Relaxed structures: amorphous Bi69Ti31 oxide

A learned potential made each cell by melting and quenching, and DFT then relaxed it at 0 K.

A cell of the glass, with its volume free (Bi26O61Ti11), relaxed in r2SCAN+rVV10:
98
Lattice="11.5202 0 0 0 11.5202 0 0 0 11.5202" pbc="T T T"
O 4.458 5.403 0.013
O 9.887 1.78 0.252
O 0.044 9.267 0.344
O 6.691 9.666 0.601
O 2.402 0.105 0.895
O 1.917 7.439 0.852
Bi 4.273 7.417 1.1
Ti 8.09 10.758 1.059
O 7.042 0.731 1.416
O 0.455 2.569 1.41
Bi 3.807 3.819 1.667
O 6.511 7.038 1.652
O 8.925 9.202 1.846
Ti 10.722 8.918 1.925
Ti 10.244 1.892 2.029
O 10.769 7.141 2.138
O 9.674 0.137 2.417
Bi 1.075 5.971 2.416
O 8.876 2.984 2.541
O 5.752 3.867 2.497
Bi 7.521 5.158 2.483
O 3.559 5.827 2.468
O 4.221 1.477 2.56
Bi 2.283 0.946 3.187
Bi 6.272 1.457 3.267
O 4.591 8.358 3.285
O 11.503 9.756 3.318
Bi 6.868 8.701 3.352
O 2.631 3.496 3.597
O 10.871 2.12 3.921
O 7.911 6.852 3.883
O 1.766 7.248 4.007
O 5.686 11.02 4.021
O 11.07 5.26 4.095
O 2.807 10.536 4.196
Ti 9.066 2.823 4.537
O 7.686 4.095 4.567
Bi 3.863 6.744 4.593
Bi 10.136 11.28 4.557
Bi 9.936 7.079 4.718
O 8.407 1.192 4.877
O 8.728 9.674 4.856
Ti 4.521 10.038 5.033
Bi 0.578 3.642 5.159
Bi 1.412 9.175 5.184
O 2.404 1.696 5.532
Bi 3.926 3.229 5.462
O 5.977 8.802 5.474
O 3.357 8.507 5.881
O 9.941 3.434 6.041
O 5.849 5.756 5.997
O 2.735 4.906 6.114
O 8.975 5.904 6.191
Ti 7.317 4.831 6.361
Bi 7.443 10.148 6.575
O 4.537 10.931 6.625
O 10.54 7.913 6.898
O 11.204 1.072 7.039
O 6.798 3.233 7.044
O 1.673 10.374 7.209
O 7.812 8.273 7.473
Bi 1.719 1.176 7.645
O 0.877 3.415 7.585
O 3.738 2.961 7.786
Bi 5.862 7.236 7.756
Ti 9.204 6.812 7.869
O 9.24 10.772 8.035
Bi 10.373 2.799 8.051
O 7.474 5.804 8.169
Bi 2.625 4.75 8.302
Bi 3.504 9.92 8.256
Bi 5.726 2.034 8.475
O 10.408 5.51 8.517
Bi 10.971 9.34 8.471
O 4.711 5.493 8.678
O 6.637 10.855 9.054
O 8.046 1.77 9.414
Ti 8.229 11.425 9.415
O 3.797 0.193 9.463
O 9.606 7.864 9.476
O 1.069 7.602 9.597
O 1.316 10.318 9.933
O 0.515 1.816 9.984
O 5.855 3.361 10.136
O 5.972 7.3 10.128
Ti 5.709 5.279 10.263
Bi 10.969 6.144 10.449
O 9.946 4.073 10.821
O 1.03 4.557 10.779
Ti 1.65 8.632 10.964
O 3.471 9.18 10.98
O 8.96 10.791 10.997
Ti 0.015 3.113 11.2
Bi 8.027 3.053 11.244
O 7.398 5.287 11.23
Bi 0.473 0.042 11.41
Bi 7.639 7.692 11.354
Bi 4.288 11.108 11.45

A cell of the glass, with its volume free (Bi26O63Ti12), relaxed in r2SCAN+rVV10:
101
Lattice="11.573 0 0 0 11.573 0 0 0 11.573" pbc="T T T"
Bi 4.328 6.038 0.119
O 2.098 6.326 0.169
Bi 8.411 8.931 0.217
O 3.029 10.558 0.358
Bi 11.237 11.23 0.365
O 9.35 7.15 0.894
O 5.863 0.031 0.968
Bi 4.32 2.598 1.05
O 2.187 2.943 1.191
O 11.043 5.3 1.216
Bi 1.638 8.549 1.25
Bi 4.984 9.747 1.273
Bi 8.876 2.804 1.432
O 9.695 9.978 1.469
O 4.521 4.583 1.782
O 6.983 8.727 1.825
O 6.844 3.078 2.206
O 0.95 10.441 2.246
Bi 6.718 5.357 2.315
O 8.848 4.782 2.487
Ti 10.304 6.52 2.541
O 11.556 7.868 2.466
O 4.27 2.054 3.135
O 10.181 0.456 3.168
Bi 0.981 3.942 3.256
O 4.738 10.443 3.437
Bi 2.447 0.302 3.506
Bi 10.834 9.999 3.511
O 4.144 6.592 3.581
O 8.781 7.15 3.557
O 10.562 3.271 3.842
Bi 6.399 1.459 3.865
O 1.118 1.889 3.884
Bi 7.823 8.975 3.916
O 11.173 5.748 4.04
O 6.479 4.988 4.349
Bi 4.422 4.152 4.635
O 8.179 2.424 4.787
Bi 8.988 4.537 4.785
O 0.898 10.945 4.899
Bi 10.74 1.467 4.963
Ti 4.549 7.251 5.105
O 6.034 8.417 5.06
O 1.999 4.444 5.208
Ti 4.76 10.143 5.187
O 10.916 8.243 5.369
O 3.402 8.703 5.413
O 5.454 2.395 5.603
Bi 0.902 6.669 5.556
O 6.411 10.966 5.62
O 3.452 11.463 5.609
O 4.489 5.81 6.256
O 8.457 9.075 6.289
O 0.896 2.267 6.56
O 9.641 3.364 6.656
O 0.076 5.113 6.741
Bi 1.867 10.164 6.679
Ti 1.561 3.859 7.027
Ti 10.319 8.512 7.032
Ti 6.877 9.731 7.031
Bi 7.827 2.272 7.168
O 9.321 6.641 7.354
O 4.943 9.823 7.391
Bi 4.298 1.259 7.543
O 3.361 3.204 7.454
O 10.836 10.317 7.451
O 0.406 7.805 7.625
O 2.295 0.321 8.033
O 9.402 1.065 8.079
O 2.309 5.59 8.122
O 6.54 8.084 8.187
Bi 10.148 4.72 8.273
O 7.495 10.852 8.288
Bi 4.362 5.027 8.414
Bi 0.356 1.338 8.515
O 7.881 4.089 8.501
Ti 8.207 7.377 8.624
Ti 9.392 10.864 8.599
O 9.244 8.832 8.831
O 0.764 3.42 8.892
Ti 4.794 8.783 9.048
O 6.114 2.329 9.207
O 2.97 9.454 9.238
O 4.206 7.073 9.45
Bi 1.548 7.274 9.401
O 4.249 0.546 9.877
O 11.288 6.101 10.129
O 8.465 6.504 10.135
Ti 7.198 3.583 10.183
Ti 2.783 11.077 10.221
O 9.711 11.059 10.332
Bi 6.423 0.399 10.442
O 1.245 0.514 10.455
O 3.49 4.403 10.544
O 5.55 9.432 10.517
O 6.11 4.756 10.93
O 9.043 4.143 11.201
Bi 1.398 4.245 11.183
O 7.577 2.094 11.322
Ti 9.924 5.802 11.311
O 0.44 9.294 11.268

A cell of the glass, with its volume free (Bi26O61Ti11), relaxed in r2SCAN+rVV10:
98
Lattice="11.4474 0 0 0 11.4474 0 0 0 11.4474" pbc="T T T"
O 0.659 9.624 0.027
O 0.534 2.014 0.129
O 6.756 5.27 0.169
O 1.78 6.523 0.184
Ti 0.026 0.207 0.517
O 8.582 2.758 0.517
Ti 8.516 4.563 0.601
O 4.666 7.059 0.595
O 10.139 5.456 0.809
Ti 2.357 10.098 0.753
Bi 11.374 7.512 0.897
Bi 5.22 9.126 0.998
Bi 1.174 3.982 1.347
Bi 4.005 1.726 1.373
O 9.959 0.439 1.514
O 9.196 8.641 1.458
Bi 7.912 0.912 1.591
O 3.481 4.821 1.622
Ti 2.956 6.543 1.592
O 2.639 8.668 1.875
O 3.716 11.129 1.86
O 1.059 11.046 2.025
O 6.763 7.629 2.119
Bi 5.882 5.638 2.186
O 2.188 2.324 2.35
O 8.034 4.736 2.447
O 1.378 6.032 2.718
Ti 8.1 8.6 2.909
O 11.131 3.607 3.017
O 7.536 10.398 2.979
O 4.858 2.298 3.277
O 4.107 7 3.327
Bi 10.029 5.528 3.411
Bi 10.831 1.605 3.716
Bi 2.204 10.175 3.758
O 8.706 1.893 3.921
O 0.898 8.407 4.091
O 9.041 7.665 4.197
Bi 3.157 3.128 4.347
Bi 5.708 10.588 4.369
Bi 7.243 3.39 4.556
O 6.353 6.029 4.665
O 6.51 8.653 4.729
Ti 5.081 7.389 4.791
Bi 1.794 6.544 4.859
O 0.516 10.887 5.01
O 8.811 4.798 5.23
O 11.292 5.824 5.258
O 3.005 1.292 5.362
O 3.967 9.15 5.426
O 0.027 2.275 5.708
Bi 11.077 9.058 5.785
O 4.63 3.728 5.864
O 6.462 0.047 6.027
Bi 8.005 6.656 6.084
O 4.253 6.644 6.266
O 7.083 2.598 6.572
Bi 1.15 0.784 6.784
O 1.355 8.159 6.783
Bi 11.079 4.321 6.896
Bi 4.904 1.698 7.021
Bi 8.387 0.415 7.209
O 1.715 4.816 7.204
Ti 4.798 5.021 7.337
Bi 3.422 8.551 7.44
O 10.871 10.776 7.366
O 6.595 5.444 7.575
O 9.729 6.208 7.674
O 9.188 2.314 8.136
O 4.953 3.458 8.384
Bi 7.221 3.391 8.634
O 2.206 10.207 8.582
O 4.959 10.361 8.574
O 6.733 1.1 8.656
O 0.634 2.062 8.739
O 7.966 10.233 8.694
O 4.048 5.952 8.763
O 3.242 1.273 8.851
Bi 0.182 9.69 9.171
O 11.187 4.647 9.347
Bi 1.898 5.522 9.295
Ti 9.782 6.086 9.475
Ti 3.642 11.048 9.697
Ti 6.449 11.012 9.652
O 8.246 7.158 9.909
Ti 1.926 1.984 9.986
Bi 10.258 2.647 9.987
O 8.779 4.585 10.069
Bi 6.088 6.708 10.109
O 10.893 7.391 10.236
O 10.751 11.399 10.269
O 2.391 3.683 10.384
O 6.462 8.931 10.674
Bi 8.7 9.249 10.68
O 5.079 0.202 10.775
O 3.565 9.462 10.923
O 2.247 0.311 11.012
O 7.67 11.181 11.23
